Relaxed structures: P3121 Te(10-10) on Fm-3m Tl2PtCl6(111)

6 cells of Te(10-10) on 4 of Tl2PtCl6(111), with [0001] along [1-21]; the film is strained by +2.4% and −0.2% in the plane and −0.4% along its normal. The learned potential PET-MAD placed the film on the substrate, for up to three pairs of terminations. DFT then relaxed up to 6 Å on each side of the interface, with the rest of the substrate held and the rest of the film rigid, and the same atoms of each slab alone.

The interface (Cl96Pt16Te108Tl32), relaxed in r2SCAN+rVV10:
252
Lattice="0 11.8771 0 -13.7145 0 0 0 0 57.6" pbc="T T F"
Cl -12.058 0.954 6.941
Cl -8.508 0.952 6.94
Cl -5.2 0.954 6.941
Cl -1.651 0.952 6.94
Cl -10.283 4.026 6.945
Cl -3.426 4.026 6.945
Cl -11.937 6.891 6.94
Cl -8.629 6.892 6.941
Cl -5.079 6.891 6.94
Cl -1.772 6.892 6.941
Cl -13.712 9.964 6.945
Cl -6.854 9.964 6.945
Tl -13.7 3.957 7.041
Tl -6.842 3.957 7.041
Tl -10.271 9.895 7.041
Tl -3.414 9.895 7.041
Pt -10.284 5.936 8.276
Pt -3.427 5.936 8.276
Pt -6.856 11.875 8.276
Pt 0.001 11.875 8.276
Cl -6.864 1.898 9.639
Cl -0.006 1.898 9.639
Cl -11.932 4.987 9.636
Cl -8.645 4.986 9.644
Cl -5.074 4.987 9.636
Cl -1.787 4.986 9.644
Cl -10.292 7.836 9.639
Cl -3.435 7.836 9.639
Cl -12.073 10.925 9.644
Cl -8.503 10.926 9.636
Cl -5.216 10.925 9.644
Cl -1.646 10.926 9.636
Tl -10.286 1.979 9.695
Tl -3.429 1.979 9.695
Tl -6.858 7.917 9.695
Tl 0 7.917 9.695
Tl -6.857 0 12.519
Tl 0 0 12.519
Tl -10.286 5.939 12.519
Tl -3.429 5.939 12.519
Cl -10.286 0.079 12.575
Cl -3.429 0.079 12.575
Cl -11.931 2.93 12.575
Cl -8.64 2.93 12.575
Cl -5.074 2.93 12.575
Cl -1.783 2.93 12.575
Cl -6.857 6.018 12.575
Cl 0 6.018 12.575
Cl -12.069 8.868 12.575
Cl -8.503 8.868 12.575
Cl -5.212 8.868 12.575
Cl -1.646 8.868 12.575
Pt -10.286 1.979 13.918
Pt -3.429 1.979 13.918
Pt -6.857 7.918 13.918
Pt 0 7.918 13.918
Cl -11.931 1.029 15.262
Cl -8.64 1.029 15.262
Cl -5.074 1.029 15.262
Cl -1.783 1.029 15.262
Cl -10.286 3.88 15.262
Cl -3.429 3.88 15.262
Tl -6.857 3.959 15.318
Tl 0 3.959 15.318
Cl -12.069 6.968 15.262
Cl -8.503 6.968 15.262
Cl -5.212 6.968 15.262
Cl -1.646 6.968 15.262
Cl -6.857 9.818 15.262
Cl 0 9.818 15.262
Tl -10.286 9.898 15.318
Tl -3.429 9.898 15.318
Tl -10.286 1.979 18.117
Tl -3.429 1.979 18.117
Tl -6.857 7.918 18.117
Tl 0 7.918 18.117
Cl -6.857 2.059 18.174
Cl 0 2.059 18.174
Cl -12.069 4.909 18.174
Cl -8.503 4.909 18.174
Cl -5.212 4.909 18.174
Cl -1.646 4.909 18.174
Cl -10.286 7.997 18.174
Cl -3.429 7.997 18.174
Cl -11.931 10.848 18.174
Cl -8.64 10.848 18.174
Cl -5.074 10.848 18.174
Cl -1.783 10.848 18.174
Pt -6.857 3.959 19.517
Pt 0 3.959 19.517
Pt -10.286 9.898 19.517
Pt -3.429 9.898 19.517
Tl -6.857 0 20.917
Tl 0 0 20.917
Cl -12.069 3.009 20.861
Cl -8.503 3.009 20.861
Cl -5.212 3.009 20.861
Cl -1.646 3.009 20.861
Tl -10.286 5.939 20.917
Cl -6.857 5.859 20.861
Tl -3.429 5.939 20.917
Cl 0 5.859 20.861
Cl -11.931 8.947 20.861
Cl -8.64 8.947 20.861
Cl -5.074 8.947 20.861
Cl -1.783 8.947 20.861
Cl -10.286 11.798 20.861
Cl -3.429 11.798 20.861
Tl -6.862 3.946 23.739
Cl -3.433 4.023 23.74
Tl -0.003 3.962 23.709
Tl -10.265 9.905 23.722
Tl -3.444 9.884 23.732
Cl -5.207 0.934 23.804
Cl -12.073 1.01 23.795
Cl -8.492 0.987 23.817
Cl -1.657 0.951 23.786
Cl -10.299 4.074 23.783
Cl -8.625 6.907 23.796
Cl -5.075 6.882 23.8
Cl -1.791 6.897 23.8
Cl -11.926 6.95 23.774
Cl -13.69 10.002 23.765
Cl -6.877 9.974 23.771
Pt -13.711 0.016 25.134
Pt -3.431 5.903 25.135
Pt -10.293 5.981 25.136
Pt -6.858 11.869 25.155
Tl -3.412 1.91 26.277
Tl -6.821 7.865 26.318
Tl -0.03 7.909 26.309
Tl -10.308 1.997 26.374
Cl -1.762 4.926 26.422
Cl -11.987 5.043 26.424
Cl -12.029 10.961 26.433
Cl -6.841 1.854 26.548
Cl -0.022 1.892 26.515
Cl -5.077 4.917 26.452
Cl -8.667 4.991 26.478
Cl -3.416 7.759 26.539
Cl -10.286 7.865 26.502
Cl -8.539 10.94 26.461
Cl -5.215 10.86 26.471
Cl -1.622 10.875 26.456
Te -12.25 3.587 29.38
Te -7.737 3.647 29.416
Te -3.183 3.639 29.445
Te -12.327 9.54 29.422
Te -7.774 9.548 29.435
Te -3.151 9.606 29.392
Te -10.573 5.608 30.339
Te -1.433 5.639 30.339
Te -6.038 5.655 30.343
Te -10.61 11.564 30.323
Te -6.033 11.55 30.33
Te -1.455 11.598 30.364
Te -12.383 1.644 31.396
Te -7.804 1.631 31.379
Te -3.257 1.66 31.421
Te -12.366 7.564 31.4
Te -7.827 7.588 31.433
Te -3.224 7.597 31.36
Te -10.125 3.619 33.198
Te -5.558 3.622 33.206
Te -0.978 3.619 33.201
Te -10.129 9.557 33.204
Te -5.554 9.557 33.198
Te -0.98 9.56 33.198
Te -12.919 5.583 34.21
Te -8.347 5.583 34.21
Te -3.776 5.583 34.21
Te -12.919 11.522 34.21
Te -8.347 11.522 34.21
Te -3.776 11.522 34.21
Te -10.106 1.629 35.237
Te -5.535 1.629 35.237
Te -0.963 1.629 35.237
Te -10.106 7.568 35.237
Te -5.535 7.568 35.237
Te -0.963 7.568 35.237
Te -12.408 3.606 37.039
Te -7.837 3.606 37.039
Te -3.265 3.606 37.039
Te -12.408 9.544 37.039
Te -7.837 9.544 37.039
Te -3.265 9.544 37.039
Te -10.633 5.583 38.061
Te -6.061 5.583 38.061
Te -1.49 5.583 38.061
Te -10.633 11.522 38.061
Te -6.061 11.522 38.061
Te -1.49 11.522 38.061
Te -12.392 1.629 39.088
Te -7.821 1.629 39.088
Te -3.249 1.629 39.088
Te -12.392 7.568 39.088
Te -7.821 7.568 39.088
Te -3.249 7.568 39.088
Te -10.122 3.606 40.89
Te -5.551 3.606 40.89
Te -0.979 3.606 40.89
Te -10.122 9.544 40.89
Te -5.551 9.544 40.89
Te -0.979 9.544 40.89
Te -12.919 5.583 41.912
Te -8.347 5.583 41.912
Te -3.776 5.583 41.912
Te -12.919 11.522 41.912
Te -8.347 11.522 41.912
Te -3.776 11.522 41.912
Te -10.106 1.629 42.939
Te -5.535 1.629 42.939
Te -0.963 1.629 42.939
Te -10.106 7.568 42.939
Te -5.535 7.568 42.939
Te -0.963 7.568 42.939
Te -12.408 3.606 44.741
Te -7.837 3.606 44.741
Te -3.265 3.606 44.741
Te -12.408 9.544 44.741
Te -7.837 9.544 44.741
Te -3.265 9.544 44.741
Te -10.633 5.583 45.763
Te -6.061 5.583 45.763
Te -1.49 5.583 45.763
Te -10.633 11.522 45.763
Te -6.061 11.522 45.763
Te -1.49 11.522 45.763
Te -12.409 1.62 46.764
Te -7.837 1.62 46.764
Te -3.266 1.62 46.764
Te -12.409 7.558 46.764
Te -7.837 7.558 46.764
Te -3.266 7.558 46.764
Te -10.134 3.614 48.617
Te -5.562 3.614 48.617
Te -0.991 3.614 48.617
Te -10.134 9.552 48.617
Te -5.562 9.552 48.617
Te -0.991 9.552 48.617
Te -12.942 5.572 49.718
Te -8.37 5.572 49.718
Te -3.799 5.572 49.718
Te -12.942 11.511 49.718
Te -8.37 11.511 49.718
Te -3.799 11.511 49.718
Te -10.048 1.638 50.627
Te -5.477 1.638 50.627
Te -0.905 1.638 50.627
Te -10.048 7.577 50.627
Te -5.477 7.577 50.627
Te -0.905 7.577 50.627

The strained slab of P3121 Te(10-10) alone (Te108), relaxed in r2SCAN+rVV10:
108
Lattice="0 11.8771 0 -13.7145 0 0 0 0 34.56" pbc="T T F"
Te -12.37 3.608 6.668
Te -7.798 3.609 6.668
Te -3.227 3.608 6.668
Te -12.369 9.547 6.67
Te -7.798 9.548 6.67
Te -3.226 9.547 6.669
Te -10.676 5.607 7.605
Te -6.104 5.608 7.606
Te -1.533 5.607 7.606
Te -10.675 11.547 7.606
Te -6.103 11.548 7.606
Te -1.532 11.547 7.605
Te -12.444 1.64 8.662
Te -7.873 1.64 8.662
Te -3.301 1.64 8.662
Te -12.444 7.577 8.662
Te -7.873 7.578 8.662
Te -3.302 7.578 8.662
Te -10.166 3.63 10.494
Te -5.595 3.63 10.494
Te -1.023 3.63 10.494
Te -10.166 9.568 10.494
Te -5.595 9.568 10.494
Te -1.023 9.568 10.494
Te -12.967 5.601 11.502
Te -8.395 5.601 11.502
Te -3.824 5.601 11.502
Te -12.967 11.539 11.502
Te -8.395 11.539 11.502
Te -3.824 11.539 11.502
Te -10.155 1.647 12.529
Te -5.583 1.647 12.529
Te -1.012 1.647 12.529
Te -10.155 7.585 12.529
Te -5.583 7.585 12.529
Te -1.012 7.585 12.529
Te -12.456 3.623 14.331
Te -7.885 3.623 14.331
Te -3.313 3.623 14.331
Te -12.456 9.561 14.331
Te -7.885 9.561 14.331
Te -3.313 9.561 14.331
Te -10.681 5.601 15.353
Te -6.11 5.601 15.353
Te -1.538 5.601 15.353
Te -10.681 11.539 15.353
Te -6.11 11.539 15.353
Te -1.538 11.539 15.353
Te -12.44 1.647 16.38
Te -7.869 1.647 16.38
Te -3.297 1.647 16.38
Te -12.44 7.585 16.38
Te -7.869 7.585 16.38
Te -3.297 7.585 16.38
Te -10.17 3.623 18.182
Te -5.599 3.623 18.182
Te -1.028 3.623 18.182
Te -10.17 9.561 18.182
Te -5.599 9.561 18.182
Te -1.028 9.561 18.182
Te -12.967 5.601 19.204
Te -8.395 5.601 19.204
Te -3.824 5.601 19.204
Te -12.967 11.539 19.204
Te -8.395 11.539 19.204
Te -3.824 11.539 19.204
Te -10.155 1.647 20.231
Te -5.583 1.647 20.231
Te -1.012 1.647 20.231
Te -10.155 7.585 20.231
Te -5.583 7.585 20.231
Te -1.012 7.585 20.231
Te -12.456 3.623 22.033
Te -7.885 3.623 22.033
Te -3.313 3.623 22.033
Te -12.456 9.561 22.033
Te -7.885 9.561 22.033
Te -3.313 9.561 22.033
Te -10.681 5.601 23.055
Te -6.11 5.601 23.055
Te -1.538 5.601 23.055
Te -10.681 11.539 23.055
Te -6.11 11.539 23.055
Te -1.538 11.539 23.055
Te -12.457 1.637 24.057
Te -7.885 1.637 24.057
Te -3.314 1.637 24.057
Te -12.457 7.575 24.057
Te -7.885 7.575 24.057
Te -3.314 7.575 24.057
Te -10.182 3.631 25.91
Te -5.611 3.631 25.91
Te -1.039 3.631 25.91
Te -10.182 9.569 25.91
Te -5.611 9.569 25.91
Te -1.039 9.569 25.91
Te -12.99 5.589 27.01
Te -8.418 5.589 27.01
Te -3.847 5.589 27.01
Te -12.99 11.528 27.01
Te -8.418 11.528 27.01
Te -3.847 11.528 27.01
Te -10.097 1.655 27.919
Te -5.525 1.655 27.919
Te -0.954 1.655 27.919
Te -10.097 7.594 27.919
Te -5.525 7.594 27.919
Te -0.954 7.594 27.919
